Relaxed surfaces of Zr3TiN4 (R-3m)

Miller indices refer to the conventional cell with roughly a = 3.2 Å, c = 31.3 Å. A slab's termination, or an adsorbate's site, needn't be the most stable one. Unless it was free, the lattice is the bulk crystal's, which may come from another functional.

A (01-18) slab with H added as an adsorbate (1 H, 32 N, 8 Ti and 24 Zr atoms), relaxed in RPBE with the first 32 atoms held:
65
Lattice="6.4268 0 0 0 12.827 0 0 0 21.9429" pbc="T T F"
N 0 3.223 6.236
N 3.213 3.223 6.236
N 0 12.747 6.19
N 3.213 12.747 6.19
N 0 9.455 6.3
N 3.213 9.455 6.3
Zr 1.607 1.563 6.357
Zr 4.82 1.563 6.357
N 0 6.449 6.385
N 3.213 6.449 6.385
Zr 1.607 11.085 6.377
Zr 4.82 11.085 6.377
Zr 1.607 4.866 6.458
Zr 4.82 4.866 6.458
Ti 1.607 7.94 6.574
Ti 4.82 7.94 6.574
N 1.607 1.584 8.51
N 4.82 1.584 8.51
N 1.607 11.138 8.547
N 4.82 11.138 8.547
Zr 0 3.207 8.623
Zr 3.213 3.207 8.623
N 1.607 4.855 8.596
N 4.82 4.855 8.596
N 1.607 7.862 8.565
N 4.82 7.862 8.565
Zr 0 9.515 8.623
Zr 3.213 9.515 8.623
Zr 0 12.77 8.569
Zr 3.213 12.77 8.569
Ti 0 6.361 8.667
Ti 3.213 6.361 8.667
Zr 1.607 1.593 10.814
Zr 4.82 1.593 10.814
Ti 1.605 4.749 10.77
Ti 4.822 4.749 10.77
N 0 6.26 10.848
Zr 1.588 7.922 10.822
Zr 4.838 7.922 10.822
N 0 3.248 10.874
N 3.213 3.249 10.87
N 3.213 6.272 10.851
N 0 9.528 10.948
Zr 1.588 11.139 10.864
Zr 4.839 11.139 10.864
N 0 12.788 10.907
N 3.213 12.774 10.912
N 3.213 9.526 10.963
Ti 0 3.174 12.861
Ti 3.213 3.172 12.859
N 1.605 4.655 13.05
N 4.822 4.655 13.05
Zr 0 6.242 12.991
Zr 3.213 6.232 12.977
Zr 0 0.023 13.069
Zr 3.213 0.032 13.058
N 1.607 1.643 13.134
N 4.82 1.643 13.134
Zr 3.213 9.533 13.109
N 1.614 7.878 13.167
N 4.812 7.878 13.167
N 1.613 11.194 13.198
N 4.814 11.194 13.198
Zr 0 9.533 13.331
H 0 9.509 15.279

A (01-18) slab with H added as an adsorbate (1 H, 32 N, 8 Ti and 24 Zr atoms), relaxed in RPBE with the first 32 atoms held:
65
Lattice="6.4268 0 0 0 12.827 0 0 0 21.9429" pbc="T T F"
N 0 3.223 6.236
N 3.213 3.223 6.236
N 0 12.747 6.19
N 3.213 12.747 6.19
N 0 9.455 6.3
N 3.213 9.455 6.3
Zr 1.607 1.563 6.357
Zr 4.82 1.563 6.357
N 0 6.449 6.385
N 3.213 6.449 6.385
Zr 1.607 11.085 6.377
Zr 4.82 11.085 6.377
Zr 1.607 4.866 6.458
Zr 4.82 4.866 6.458
Ti 1.607 7.94 6.574
Ti 4.82 7.94 6.574
N 1.607 1.584 8.51
N 4.82 1.584 8.51
N 1.607 11.138 8.547
N 4.82 11.138 8.547
Zr 0 3.207 8.623
Zr 3.213 3.207 8.623
N 1.607 4.855 8.596
N 4.82 4.855 8.596
N 1.607 7.862 8.565
N 4.82 7.862 8.565
Zr 0 9.515 8.623
Zr 3.213 9.515 8.623
Zr 0 12.77 8.569
Zr 3.213 12.77 8.569
Ti 0 6.361 8.667
Ti 3.213 6.361 8.667
Zr 1.607 1.6 10.802
Zr 4.82 1.6 10.809
Ti 1.607 4.738 10.758
Ti 4.82 4.733 10.763
N 0.003 6.261 10.84
N 3.21 6.261 10.84
Zr 1.607 7.925 10.828
Zr 4.82 7.906 10.807
Zr 4.82 11.148 10.839
N 3.214 3.248 10.866
N 6.426 3.248 10.866
Zr 1.607 11.136 10.871
N 0.001 12.783 10.902
N 3.213 12.783 10.902
N 3.218 9.525 11.025
N 6.422 9.525 11.025
Ti 0.009 3.167 12.853
Ti 3.204 3.167 12.853
Zr 0.003 0.038 13.048
Zr 3.211 0.038 13.048
N 4.82 4.646 13.046
Zr 0.001 6.22 12.969
Zr 3.213 6.22 12.969
N 1.607 1.648 13.134
N 4.82 1.643 13.132
N 1.607 4.641 13.05
N 4.82 7.777 13.054
N 4.82 11.295 13.075
N 1.607 7.884 13.227
Zr 3.265 9.528 13.23
Zr 6.375 9.528 13.23
N 1.607 11.181 13.26
H 4.82 9.526 14.775

A (0 1 -1 11) slab (48 N, 12 Ti and 36 Zr atoms), relaxed in r2SCAN:
96
Lattice="6.3767 0 0 1.5942 14.502 0 0 0 26.8615" pbc="T T F"
Zr 6.375 0.442 7.532
N 1.474 1.817 7.799
N 4.902 1.817 7.791
Zr 3.187 3.219 8.191
Zr 6.378 3.42 8.258
N 1.636 4.844 8.369
N 4.741 4.837 8.388
N 1.591 7.744 8.707
N 4.784 7.743 8.698
Ti 3.188 6.202 8.769
Ti 6.371 6.297 8.784
Zr 3.185 9.307 9.013
Zr 6.378 9.329 9.02
N 1.595 10.921 9.119
N 4.779 10.961 9.059
Zr 3.2 12.521 9.404
Zr 6.359 12.526 9.403
N 1.593 14.211 9.571
N 4.78 14.138 9.717
Zr 1.633 1.227 9.994
Zr 4.736 1.226 9.981
N 3.185 2.873 10.303
N 6.377 2.883 10.319
Ti 4.767 4.345 10.61
Ti 1.616 4.362 10.558
N 3.19 5.844 10.735
N 6.376 5.836 10.736
Zr 4.784 7.448 10.978
Zr 1.587 7.455 10.988
N 3.186 9.051 11.171
N 6.375 9.055 11.18
Zr 1.592 10.653 11.409
Zr 4.783 10.659 11.399
N 3.179 12.271 11.622
N 6.384 12.275 11.62
Zr 1.591 13.885 11.86
Zr 4.778 13.848 11.983
N 1.599 0.941 12.269
N 4.776 0.941 12.27
Ti 3.181 2.412 12.409
Ti 6.393 2.451 12.442
N 1.594 3.886 12.71
N 4.783 3.89 12.665
Zr 3.18 5.485 12.925
Zr 6.384 5.5 12.932
N 1.596 7.1 13.223
N 4.782 7.097 13.223
Zr 3.193 8.715 13.427
Zr 6.372 8.723 13.434
N 1.592 10.338 13.639
N 4.783 10.341 13.638
Zr 3.181 11.938 13.93
Zr 6.385 11.953 13.936
N 4.782 13.548 14.197
N 1.595 13.552 14.151
Ti 1.578 0.485 14.42
Ti 4.79 0.524 14.452
N 3.195 1.995 14.591
N 6.372 1.995 14.592
Zr 4.787 3.59 14.879
Zr 1.598 3.553 15.002
N 3.181 5.163 15.241
N 6.386 5.167 15.239
Zr 1.596 6.785 15.452
Zr 4.782 6.779 15.462
N 3.19 8.383 15.682
N 6.379 8.387 15.69
Zr 1.601 9.983 15.874
Zr 4.781 9.99 15.883
N 3.189 11.602 16.125
N 6.375 11.594 16.126
Ti 1.572 13.076 16.303
Ti 4.798 13.093 16.252
N 1.594 0.053 16.542
N 4.786 0.063 16.559
Zr 3.235 1.71 16.881
Zr 6.337 1.709 16.868
N 4.785 3.3 17.145
N 1.595 3.227 17.29
Zr 3.206 4.912 17.458
Zr 6.365 4.917 17.458
N 1.593 6.517 17.742
N 4.786 6.477 17.802
Zr 3.187 8.11 17.841
Zr 6.38 8.131 17.848
Ti 3.194 11.141 18.078
Ti 6.377 11.236 18.092
N 1.598 9.694 18.154
N 4.781 9.695 18.164
N 1.552 12.594 18.492
N 4.824 12.601 18.474
Zr 3.187 14.018 18.603
Zr 6.378 14.219 18.67
N 3.069 1.119 19.071
N 6.497 1.119 19.063
Zr 1.595 2.494 19.329

A (0 1 -1 11) slab (24 N, 6 Ti and 18 Zr atoms), relaxed in r2SCAN with the first 18 atoms held:
48
Lattice="3.1883 0 0 1.5942 14.502 0 0 0 26.6977" pbc="T T F"
N 1.594 5.809 11.29
Ti 3.188 7.296 11.454
N 1.594 8.782 11.618
Zr 3.188 10.374 11.884
N 1.594 11.975 12.16
Zr 3.188 13.583 12.442
N 3.188 0.688 12.724
Zr 1.594 2.29 13
N 3.188 3.882 13.267
Ti 1.594 5.368 13.431
N 3.188 6.854 13.595
Zr 1.594 8.446 13.861
N 3.188 10.048 14.137
Zr 1.594 11.655 14.419
N 3.188 13.263 14.701
Zr 3.188 0.362 14.977
N 1.594 1.954 15.244
Ti 3.188 3.44 15.408
N 1.594 12.625 7.64
Ti 3.188 11.329 7.763
Zr 3.188 14.26 8.048
N 3.188 1.402 8.136
Zr 1.593 2.946 8.561
N 3.188 4.553 8.691
Zr 1.594 6.132 9.128
N 3.188 7.692 9.275
Ti 1.594 9.063 9.577
N 3.188 10.671 9.625
Zr 1.594 12.31 9.949
N 3.188 13.945 10.201
Zr 3.188 1.03 10.466
N 1.594 2.629 10.724
Zr 3.188 4.219 11.02
N 1.595 4.907 15.585
Zr 3.189 6.509 15.839
N 1.594 8.096 16.121
Zr 3.188 9.687 16.38
N 1.594 11.347 16.743
N 3.188 0.11 17.205
Ti 1.595 1.627 17.202
Zr 3.188 13.049 17.166
N 3.188 3.019 17.586
Zr 1.594 4.567 17.729
N 3.188 6.118 18.175
Zr 1.594 7.709 18.263
N 3.188 9.222 18.689
Zr 1.594 10.918 18.862
N 3.188 12.207 19.054
